Relaxed structures: P4/mmm MnIr(112) on F-43m GaP(110)

1 cell of MnIr(112) on 1 of GaP(110), with [1-10] along [1-10]; the film is strained by +3.0% and −0.4% in the plane and −1.4% along its normal. The learned potential PET-MAD placed the film on the substrate, for up to three pairs of terminations. DFT then relaxed up to 6 Å on each side of the interface, with the rest of the substrate held and the rest of the film rigid, and the same atoms of each slab alone.

The interface (10 Ga, 9 Ir, 9 Mn and 10 P atoms), relaxed in r2SCAN+rVV10:
38
Lattice="3.8427 0 0 0 5.4344 0 0 0 43.2" pbc="T T F"
P 3.837 1.202 6.786
Ga 1.916 2.338 7.386
Ga 3.842 0.001 8.835
P 1.919 4.078 8.921
P 3.842 1.336 10.813
Ga 1.922 2.704 10.85
Ga 0 0 12.749
P 1.921 4.076 12.749
P 0 1.359 14.67
Ga 1.921 2.717 14.67
Ga 0 0 16.591
P 1.921 4.076 16.591
P 0 1.359 18.513
Ga 1.921 2.717 18.513
P 1.923 4.102 20.399
Ga 0.001 0.004 20.459
Ga 1.922 2.686 22.236
P 0 1.342 22.401
P 1.921 3.691 24.362
Ga 0 1.037 24.796
Ir 1.922 2.247 26.083
Mn 1.922 4.988 26.163
Mn 0 1.011 27.463
Ir 0 3.703 27.487
Ir 1.922 5.183 28.745
Mn 1.922 2.456 28.771
Ir 0 1.199 30.082
Mn 0 3.919 30.057
Ir 1.922 2.646 31.399
Mn 1.922 5.363 31.399
Mn 0 1.382 32.696
Ir 0 4.099 32.696
Ir 1.922 0.118 33.993
Mn 1.922 2.836 33.993
Ir 0 1.572 35.29
Mn 0 4.289 35.29
Mn 1.922 0.308 36.587
Ir 1.922 3.025 36.587

The strained slab of P4/mmm MnIr(112) alone (9 Ir and 9 Mn atoms), relaxed in r2SCAN+rVV10:
18
Lattice="3.8427 0 0 0 5.4344 0 0 0 24" pbc="T T F"
Mn 1.927 5.026 6.749
Ir 1.927 2.315 6.913
Ir 0.005 3.732 8.024
Mn 0.006 1.014 8.059
Mn 1.927 2.488 9.395
Ir 1.927 5.207 9.386
Ir 0.005 1.214 10.7
Mn 0.005 3.942 10.664
Ir 1.927 2.671 12
Mn 1.927 5.388 12
Mn 0.005 1.407 13.297
Ir 0.005 4.124 13.297
Ir 1.927 0.143 14.594
Mn 1.927 2.86 14.594
Ir 0.005 1.596 15.891
Mn 0.005 4.313 15.891
Mn 1.927 0.332 17.188
Ir 1.927 3.049 17.188
